Relaxed structures: P21/m MoTe2(001) on Fm-3m LiCl(100)

6 cells of MoTe2(001) on 10 of LiCl(100), with [1-10] along [011]; the film is strained by +0.7% and −3.4% in the plane and +2.4% along its normal. The learned potential PET-MAD placed the film on the substrate, for up to three pairs of terminations. DFT then relaxed up to 6 Å on each side of the interface, with the rest of the substrate held and the rest of the film rigid, and the same atoms of each slab alone.

The interface (80 Cl, 80 Li, 24 Mo and 48 Te atoms), relaxed in r2SCAN+rVV10:
232
Lattice="-7.1879 0 0 -3.5939 -17.9696 0 0 0 46.08" pbc="T T F"
Cl -7.185 -14.378 6.853
Cl -3.591 -14.378 6.853
Cl -7.185 -10.784 6.853
Cl -3.591 -10.784 6.853
Cl -7.185 -7.19 6.853
Cl -3.591 -7.19 6.853
Cl -7.185 -3.596 6.853
Cl -3.591 -3.596 6.853
Cl -7.185 -0.003 6.853
Cl -3.591 -0.003 6.853
Li -8.982 -16.17 7.029
Li -5.388 -16.17 7.029
Li -8.982 -12.576 7.029
Li -5.388 -12.576 7.029
Li -8.982 -8.982 7.029
Li -5.388 -8.982 7.029
Li -5.388 -5.388 7.029
Li -1.794 -5.388 7.029
Li -5.388 -1.794 7.029
Li -1.794 -1.794 7.029
Li -10.773 -17.963 9.394
Li -7.179 -17.963 9.394
Li -7.179 -14.37 9.394
Li -3.585 -14.37 9.394
Li -7.179 -10.776 9.394
Li -3.585 -10.776 9.394
Li -7.179 -7.182 9.394
Li -3.585 -7.182 9.394
Li -7.179 -3.588 9.394
Li -3.585 -3.588 9.394
Cl -8.985 -16.175 9.46
Cl -5.391 -16.175 9.46
Cl -8.985 -12.581 9.46
Cl -5.391 -12.581 9.46
Cl -5.391 -8.987 9.46
Cl -1.797 -8.987 9.46
Cl -5.391 -5.393 9.46
Cl -1.797 -5.393 9.46
Cl -5.391 -1.799 9.46
Cl -1.797 -1.799 9.46
Li -8.985 -16.173 11.978
Li -5.391 -16.173 11.978
Cl -7.188 -14.376 11.978
Cl -3.594 -14.376 11.978
Li -8.985 -12.579 11.978
Li -5.391 -12.579 11.978
Cl -7.188 -10.782 11.978
Cl -3.594 -10.782 11.978
Li -5.391 -8.985 11.978
Li -1.797 -8.985 11.978
Cl -7.188 -7.188 11.978
Cl -3.594 -7.188 11.978
Li -5.391 -5.391 11.978
Li -1.797 -5.391 11.978
Cl -7.188 -3.594 11.978
Cl -3.594 -3.594 11.978
Li -5.391 -1.797 11.978
Li -1.797 -1.797 11.978
Cl -3.594 0 11.978
Cl 0 0 11.978
Cl -8.985 -16.173 14.52
Cl -5.391 -16.173 14.52
Li -7.188 -14.376 14.52
Li -3.594 -14.376 14.52
Cl -8.985 -12.579 14.52
Cl -5.391 -12.579 14.52
Li -7.188 -10.782 14.52
Li -3.594 -10.782 14.52
Cl -5.391 -8.985 14.52
Cl -1.797 -8.985 14.52
Li -7.188 -7.188 14.52
Li -3.594 -7.188 14.52
Cl -5.391 -5.391 14.52
Cl -1.797 -5.391 14.52
Li -7.188 -3.594 14.52
Li -3.594 -3.594 14.52
Cl -5.391 -1.797 14.52
Cl -1.797 -1.797 14.52
Li -3.594 0 14.52
Li 0 0 14.52
Li -8.985 -16.173 17.061
Li -5.391 -16.173 17.061
Cl -7.188 -14.376 17.061
Cl -3.594 -14.376 17.061
Li -8.985 -12.579 17.061
Li -5.391 -12.579 17.061
Cl -7.188 -10.782 17.061
Cl -3.594 -10.782 17.061
Li -5.391 -8.985 17.061
Li -1.797 -8.985 17.061
Cl -7.188 -7.188 17.061
Cl -3.594 -7.188 17.061
Li -5.391 -5.391 17.061
Li -1.797 -5.391 17.061
Cl -7.188 -3.594 17.061
Cl -3.594 -3.594 17.061
Li -5.391 -1.797 17.061
Li -1.797 -1.797 17.061
Cl -3.594 0 17.061
Cl 0 0 17.061
Cl -8.985 -16.173 19.602
Cl -5.391 -16.173 19.602
Li -7.188 -14.376 19.602
Li -3.594 -14.376 19.602
Cl -8.985 -12.579 19.602
Cl -5.391 -12.579 19.602
Li -7.188 -10.782 19.602
Li -3.594 -10.782 19.602
Cl -5.391 -8.985 19.602
Cl -1.797 -8.985 19.602
Li -7.188 -7.188 19.602
Li -3.594 -7.188 19.602
Cl -5.391 -5.391 19.602
Cl -1.797 -5.391 19.602
Li -7.188 -3.594 19.602
Li -3.594 -3.594 19.602
Cl -5.391 -1.797 19.602
Cl -1.797 -1.797 19.602
Li -3.594 0 19.602
Li 0 0 19.602
Cl -10.772 -17.968 22.123
Cl -7.188 -14.379 22.126
Cl -3.604 -14.381 22.126
Cl -7.185 -10.786 22.123
Cl -3.591 -10.787 22.127
Cl -7.197 -7.19 22.124
Cl -3.583 -7.186 22.121
Cl -7.195 -3.588 22.125
Cl -3.596 -3.589 22.123
Cl -3.591 -0.001 22.128
Li -8.98 -16.175 22.176
Li -5.393 -16.175 22.176
Li -8.993 -12.592 22.161
Li -5.394 -12.584 22.188
Li -8.981 -8.992 22.184
Li -5.38 -8.984 22.163
Li -5.402 -5.387 22.159
Li -1.801 -5.382 22.183
Li -5.388 -1.793 22.187
Li -1.792 -1.788 22.162
Li -7.187 -10.794 24.544
Li -7.197 -17.965 24.586
Li -7.174 -14.392 24.576
Li -3.61 -14.382 24.573
Li -3.597 -10.795 24.578
Li -7.206 -7.179 24.559
Li -3.578 -7.19 24.55
Cl -5.433 -5.382 24.649
Li -7.181 -3.581 24.577
Li -3.6 -3.578 24.553
Li -7.173 -0.001 24.562
Cl -8.975 -16.194 24.705
Cl -5.387 -16.162 24.703
Cl -9.016 -12.611 24.665
Cl -5.42 -12.577 24.743
Cl -8.947 -8.999 24.733
Cl -5.344 -8.981 24.664
Cl -1.835 -5.379 24.739
Cl -5.374 -1.796 24.736
Cl -1.773 -1.778 24.674
Te -4.542 -17.829 28.053
Te -9.962 -14.772 28.075
Te -8.13 -11.762 28.145
Te -2.77 -2.878 28.101
Te -6.36 -8.792 28.195
Te -4.535 -5.857 28.172
Te -8.186 -17.8 28.621
Te -6.397 -14.772 28.643
Te -4.586 -11.758 28.714
Te -8.182 -5.827 28.736
Te -6.398 -2.852 28.664
Te -2.798 -8.789 28.758
Mo -10.331 -16.631 30.006
Mo -8.535 -13.63 30.048
Mo -1.347 -1.663 30.027
Mo -6.725 -10.627 30.131
Mo -3.133 -4.65 30.108
Mo -5.968 -17.028 30.213
Mo -4.929 -7.638 30.151
Mo -4.18 -2.057 30.248
Mo -4.169 -14.024 30.257
Mo -2.358 -11.026 30.329
Mo -5.966 -5.048 30.32
Mo -7.76 -8.034 30.364
Te -8.106 -15.88 31.592
Te -6.315 -0.882 31.603
Te -6.308 -12.896 31.651
Te -4.503 -9.884 31.709
Te -2.714 -6.865 31.72
Te -0.919 -3.86 31.661
Te -4.546 -15.87 32.188
Te -2.746 -12.89 32.244
Te -2.754 -0.863 32.192
Te -8.136 -9.873 32.311
Te -6.344 -6.844 32.314
Te -4.55 -3.835 32.258
Te -9.065 -17.333 35.238
Te -7.268 -14.338 35.238
Te -5.471 -11.343 35.238
Te -3.674 -8.348 35.238
Te -1.877 -5.353 35.238
Te -7.268 -2.358 35.238
Te -5.454 -17.344 35.8
Te -3.657 -14.349 35.8
Te -9.048 -11.354 35.8
Te -7.251 -8.359 35.8
Te -5.454 -5.364 35.8
Te -3.657 -2.369 35.8
Mo -8.717 -15.504 37.203
Mo -6.92 -12.509 37.203
Mo -5.123 -9.514 37.203
Mo -3.326 -6.519 37.203
Mo -1.529 -3.525 37.203
Mo -6.92 -0.53 37.203
Mo -5.847 -15.084 37.404
Mo -4.05 -12.088 37.404
Mo -2.253 -9.094 37.404
Mo -7.644 -6.099 37.404
Mo -5.847 -3.104 37.404
Mo -4.05 -0.109 37.404
Te -3.717 -16.235 38.829
Te -9.108 -13.24 38.829
Te -7.311 -10.245 38.829
Te -5.514 -7.25 38.829
Te -3.717 -4.255 38.829
Te -1.92 -1.26 38.829
Te -7.295 -16.242 39.369
Te -5.498 -13.247 39.369
Te -3.701 -10.252 39.369
Te -1.904 -7.257 39.369
Te -7.295 -4.262 39.369
Te -5.498 -1.267 39.369

The strained slab of P21/m MoTe2(001) alone (24 Mo and 48 Te atoms), relaxed in r2SCAN+rVV10:
72
Lattice="-7.1879 0 0 -3.5939 -17.9696 0 0 0 25.6" pbc="T T F"
Te -4.505 -17.827 7.07
Te -9.897 -14.832 7.071
Te -8.099 -11.837 7.07
Te -6.303 -8.842 7.071
Te -4.506 -5.847 7.07
Te -2.709 -2.852 7.071
Te -8.134 -17.815 7.647
Te -6.336 -14.82 7.647
Te -4.54 -11.826 7.647
Te -2.743 -8.831 7.647
Te -8.134 -5.835 7.647
Te -6.336 -2.841 7.647
Mo -10.273 -16.656 9.028
Mo -8.476 -13.66 9.028
Mo -6.679 -10.666 9.028
Mo -4.882 -7.67 9.028
Mo -3.085 -4.676 9.028
Mo -1.288 -1.68 9.028
Mo -5.917 -17.054 9.242
Mo -4.12 -14.06 9.242
Mo -2.323 -11.064 9.242
Mo -7.715 -8.07 9.242
Mo -5.917 -5.074 9.242
Mo -4.12 -2.08 9.242
Te -8.058 -15.894 10.61
Te -6.262 -12.899 10.609
Te -4.464 -9.904 10.61
Te -2.668 -6.91 10.609
Te -0.87 -3.914 10.61
Te -6.262 -0.92 10.609
Te -4.486 -15.888 11.202
Te -2.689 -12.893 11.202
Te -8.081 -9.898 11.202
Te -6.283 -6.903 11.202
Te -4.487 -3.908 11.202
Te -2.689 -0.913 11.202
Te -8.606 -17.62 14.277
Te -6.809 -14.625 14.277
Te -5.012 -11.63 14.277
Te -3.215 -8.635 14.277
Te -1.418 -5.64 14.277
Te -6.809 -2.645 14.277
Te -4.995 -17.631 14.839
Te -3.198 -14.636 14.839
Te -8.589 -11.641 14.839
Te -6.792 -8.646 14.839
Te -4.995 -5.651 14.839
Te -3.198 -2.656 14.839
Mo -8.258 -15.791 16.242
Mo -6.461 -12.796 16.242
Mo -4.664 -9.801 16.242
Mo -2.867 -6.806 16.242
Mo -1.07 -3.811 16.242
Mo -6.461 -0.816 16.242
Mo -5.388 -15.37 16.444
Mo -3.591 -12.375 16.444
Mo -8.982 -9.38 16.444
Mo -7.185 -6.385 16.444
Mo -5.388 -3.39 16.444
Mo -3.591 -0.396 16.444
Te -10.446 -16.521 17.868
Te -8.649 -13.527 17.868
Te -6.852 -10.532 17.868
Te -5.055 -7.537 17.868
Te -3.258 -4.542 17.868
Te -1.461 -1.547 17.868
Te -6.836 -16.529 18.408
Te -5.039 -13.534 18.408
Te -3.242 -10.539 18.408
Te -8.633 -7.544 18.408
Te -6.836 -4.549 18.408
Te -5.039 -1.554 18.408

The interface (80 Cl, 80 Li, 24 Mo and 48 Te atoms), relaxed in r2SCAN+rVV10:
232
Lattice="-7.1879 0 0 -3.5939 -17.9696 0 0 0 46.08" pbc="T T F"
Cl -7.185 -14.378 6.846
Cl -3.591 -14.378 6.846
Cl -7.185 -10.784 6.846
Cl -3.591 -10.784 6.846
Cl -7.185 -7.19 6.846
Cl -3.591 -7.19 6.846
Cl -7.185 -3.596 6.846
Cl -3.591 -3.596 6.846
Cl -7.185 -0.003 6.846
Cl -3.591 -0.003 6.846
Li -8.982 -16.17 7.022
Li -5.388 -16.17 7.022
Li -8.982 -12.576 7.022
Li -5.388 -12.576 7.022
Li -8.982 -8.982 7.022
Li -5.388 -8.982 7.022
Li -5.388 -5.388 7.022
Li -1.794 -5.388 7.022
Li -5.388 -1.794 7.022
Li -1.794 -1.794 7.022
Li -10.773 -17.963 9.387
Li -7.179 -17.963 9.387
Li -7.179 -14.37 9.387
Li -3.585 -14.37 9.387
Li -7.179 -10.776 9.387
Li -3.585 -10.776 9.387
Li -7.179 -7.182 9.387
Li -3.585 -7.182 9.387
Li -7.179 -3.588 9.387
Li -3.585 -3.588 9.387
Cl -8.985 -16.175 9.453
Cl -5.391 -16.175 9.453
Cl -8.985 -12.581 9.453
Cl -5.391 -12.581 9.453
Cl -5.391 -8.987 9.453
Cl -1.797 -8.987 9.453
Cl -5.391 -5.393 9.453
Cl -1.797 -5.393 9.453
Cl -5.391 -1.799 9.453
Cl -1.797 -1.799 9.453
Li -8.985 -16.173 11.972
Li -5.391 -16.173 11.972
Cl -7.188 -14.376 11.972
Cl -3.594 -14.376 11.972
Li -8.985 -12.579 11.972
Li -5.391 -12.579 11.972
Cl -7.188 -10.782 11.972
Cl -3.594 -10.782 11.972
Li -5.391 -8.985 11.972
Li -1.797 -8.985 11.972
Cl -7.188 -7.188 11.972
Cl -3.594 -7.188 11.972
Li -5.391 -5.391 11.972
Li -1.797 -5.391 11.972
Cl -7.188 -3.594 11.972
Cl -3.594 -3.594 11.972
Li -5.391 -1.797 11.972
Li -1.797 -1.797 11.972
Cl -3.594 0 11.972
Cl 0 0 11.972
Cl -8.985 -16.173 14.513
Cl -5.391 -16.173 14.513
Li -7.188 -14.376 14.513
Li -3.594 -14.376 14.513
Cl -8.985 -12.579 14.513
Cl -5.391 -12.579 14.513
Li -7.188 -10.782 14.513
Li -3.594 -10.782 14.513
Cl -5.391 -8.985 14.513
Cl -1.797 -8.985 14.513
Li -7.188 -7.188 14.513
Li -3.594 -7.188 14.513
Cl -5.391 -5.391 14.513
Cl -1.797 -5.391 14.513
Li -7.188 -3.594 14.513
Li -3.594 -3.594 14.513
Cl -5.391 -1.797 14.513
Cl -1.797 -1.797 14.513
Li -3.594 0 14.513
Li 0 0 14.513
Li -8.985 -16.173 17.054
Li -5.391 -16.173 17.054
Cl -7.188 -14.376 17.054
Cl -3.594 -14.376 17.054
Li -8.985 -12.579 17.054
Li -5.391 -12.579 17.054
Cl -7.188 -10.782 17.054
Cl -3.594 -10.782 17.054
Li -5.391 -8.985 17.054
Li -1.797 -8.985 17.054
Cl -7.188 -7.188 17.054
Cl -3.594 -7.188 17.054
Li -5.391 -5.391 17.054
Li -1.797 -5.391 17.054
Cl -7.188 -3.594 17.054
Cl -3.594 -3.594 17.054
Li -5.391 -1.797 17.054
Li -1.797 -1.797 17.054
Cl -3.594 0 17.054
Cl 0 0 17.054
Cl -8.985 -16.173 19.596
Cl -5.391 -16.173 19.596
Li -7.188 -14.376 19.596
Li -3.594 -14.376 19.596
Cl -8.985 -12.579 19.596
Cl -5.391 -12.579 19.596
Li -7.188 -10.782 19.596
Li -3.594 -10.782 19.596
Cl -5.391 -8.985 19.596
Cl -1.797 -8.985 19.596
Li -7.188 -7.188 19.596
Li -3.594 -7.188 19.596
Cl -5.391 -5.391 19.596
Cl -1.797 -5.391 19.596
Li -7.188 -3.594 19.596
Li -3.594 -3.594 19.596
Cl -5.391 -1.797 19.596
Cl -1.797 -1.797 19.596
Li -3.594 0 19.596
Li 0 0 19.596
Cl -7.198 -14.377 22.115
Cl -3.584 -14.373 22.117
Cl -7.193 -10.776 22.121
Cl -3.597 -10.777 22.116
Cl -7.179 -7.185 22.119
Cl -3.592 -7.187 22.119
Cl -7.198 -3.598 22.116
Cl -3.596 -3.595 22.121
Cl -7.182 -0.005 22.118
Cl -3.593 -0.005 22.116
Li -8.981 -16.181 22.177
Li -5.38 -16.174 22.152
Li -8.99 -12.57 22.175
Li -5.403 -12.577 22.156
Li -8.979 -8.973 22.155
Li -5.388 -8.98 22.18
Li -5.388 -5.391 22.167
Li -1.8 -5.391 22.17
Li -5.397 -1.808 22.155
Li -1.801 -1.802 22.179
Li -7.205 -14.37 24.544
Li -3.599 -10.768 24.54
Li -3.59 -0.015 24.542
Cl -5.347 -16.175 24.642
Li -3.578 -14.381 24.551
Li -7.187 -10.767 24.574
Li -7.171 -7.186 24.565
Li -3.606 -7.176 24.572
Li -7.203 -3.597 24.555
Li -3.583 -3.605 24.577
Li -0.008 -0.013 24.569
Cl -8.944 -16.186 24.734
Cl -9.023 -12.565 24.725
Cl -5.437 -12.575 24.657
Cl -8.96 -8.956 24.664
Cl -5.367 -8.986 24.736
Cl -5.388 -5.407 24.689
Cl -1.799 -5.374 24.704
Cl -5.422 -1.822 24.665
Cl -1.82 -1.797 24.729
Te -2.665 -9.961 28.117
Te -8.022 -6.939 28.054
Te -6.256 -3.884 28.05
Te -4.433 -0.877 28.109
Te -6.262 -15.88 28.173
Te -4.435 -12.943 28.177
Te -4.399 -6.943 28.621
Te -2.61 -3.916 28.616
Te -9.802 -15.907 28.736
Te -7.998 -12.943 28.741
Te -6.209 -9.966 28.685
Te -0.806 -0.904 28.672
Mo -2.26 -8.092 30.021
Mo -7.654 -5.092 29.996
Mo -5.857 -2.092 30.034
Mo -7.664 -17.077 30.115
Mo -5.865 -14.087 30.14
Mo -4.07 -11.097 30.104
Mo -6.623 -7.698 30.23
Mo -4.826 -4.695 30.204
Mo -4.831 -16.678 30.325
Mo -8.436 -10.699 30.3
Mo -3.021 -1.698 30.255
Mo -3.035 -13.691 30.35
Te -4.487 -8.83 31.624
Te -2.688 -5.851 31.576
Te -0.886 -2.878 31.606
Te -9.877 -17.865 31.667
Te -8.081 -14.854 31.714
Te -6.291 -11.836 31.686
Te -8.047 -8.836 32.215
Te -6.247 -5.863 32.173
Te -4.447 -2.9 32.194
Te -6.244 -17.89 32.264
Te -4.45 -14.873 32.308
Te -2.658 -11.845 32.287
Te -8.967 -16.337 35.234
Te -7.17 -13.342 35.234
Te -5.373 -10.348 35.234
Te -3.577 -7.353 35.234
Te -1.78 -4.358 35.234
Te -7.17 -1.363 35.234
Te -5.393 -16.33 35.796
Te -3.596 -13.335 35.796
Te -8.987 -10.34 35.796
Te -7.19 -7.345 35.796
Te -5.393 -4.35 35.796
Te -3.596 -1.355 35.796
Mo -7.522 -15.177 37.201
Mo -5.725 -12.182 37.201
Mo -3.928 -9.187 37.201
Mo -2.131 -6.192 37.201
Mo -7.522 -3.197 37.201
Mo -5.725 -0.202 37.201
Mo -3.204 -15.6 37.402
Mo -8.595 -12.605 37.402
Mo -6.798 -9.61 37.402
Mo -5.001 -6.615 37.402
Mo -3.204 -3.62 37.402
Mo -1.407 -0.626 37.402
Te -7.133 -17.444 38.825
Te -5.336 -14.449 38.825
Te -3.539 -11.454 38.825
Te -1.742 -8.459 38.825
Te -7.133 -5.464 38.825
Te -5.336 -2.469 38.825
Te -3.553 -17.433 39.367
Te -8.944 -14.438 39.367
Te -7.147 -11.443 39.367
Te -5.35 -8.448 39.367
Te -3.553 -5.453 39.367
Te -1.756 -2.458 39.367

The strained slab of P21/m MoTe2(001) alone (24 Mo and 48 Te atoms), relaxed in r2SCAN+rVV10:
72
Lattice="-7.1879 0 0 -3.5939 -17.9696 0 0 0 25.6" pbc="T T F"
Te -6.166 -15.93 7.081
Te -4.368 -12.935 7.081
Te -2.572 -9.941 7.081
Te -7.962 -6.945 7.081
Te -6.165 -3.951 7.081
Te -4.368 -0.956 7.081
Te -9.717 -15.947 7.654
Te -7.921 -12.952 7.654
Te -6.123 -9.957 7.654
Te -4.327 -6.962 7.654
Te -2.529 -3.967 7.654
Te -0.733 -0.972 7.654
Mo -7.581 -17.105 9.042
Mo -5.784 -14.11 9.042
Mo -3.987 -11.115 9.042
Mo -2.19 -8.12 9.042
Mo -7.581 -5.125 9.042
Mo -5.784 -2.13 9.042
Mo -4.747 -16.706 9.245
Mo -2.95 -13.71 9.246
Mo -8.341 -10.716 9.246
Mo -6.544 -7.721 9.246
Mo -4.747 -4.726 9.245
Mo -2.95 -1.731 9.246
Te -9.799 -17.864 10.622
Te -8.002 -14.869 10.622
Te -6.205 -11.874 10.622
Te -4.407 -8.879 10.622
Te -2.611 -5.884 10.622
Te -0.814 -2.889 10.622
Te -6.159 -17.883 11.209
Te -4.363 -14.889 11.209
Te -2.565 -11.893 11.209
Te -7.956 -8.899 11.209
Te -6.159 -5.904 11.209
Te -4.362 -2.909 11.209
Te -8.48 -16.611 14.284
Te -6.683 -13.616 14.284
Te -4.886 -10.621 14.284
Te -3.089 -7.626 14.284
Te -1.292 -4.631 14.284
Te -6.683 -1.636 14.284
Te -4.906 -16.604 14.846
Te -3.109 -13.609 14.846
Te -8.5 -10.614 14.846
Te -6.703 -7.619 14.846
Te -4.906 -4.624 14.846
Te -3.109 -1.629 14.846
Mo -7.035 -15.45 16.25
Mo -5.238 -12.456 16.25
Mo -3.441 -9.46 16.25
Mo -1.644 -6.466 16.25
Mo -7.035 -3.471 16.25
Mo -5.238 -0.476 16.25
Mo -9.905 -15.874 16.452
Mo -8.108 -12.879 16.452
Mo -6.311 -9.884 16.452
Mo -4.514 -6.889 16.452
Mo -2.717 -3.894 16.452
Mo -0.92 -0.899 16.452
Te -6.646 -17.717 17.875
Te -4.849 -14.723 17.875
Te -3.052 -11.727 17.875
Te -8.443 -8.733 17.875
Te -6.646 -5.738 17.875
Te -4.849 -2.743 17.875
Te -10.254 -17.706 18.416
Te -8.457 -14.711 18.416
Te -6.66 -11.716 18.416
Te -4.863 -8.721 18.416
Te -3.066 -5.726 18.416
Te -1.269 -2.731 18.416
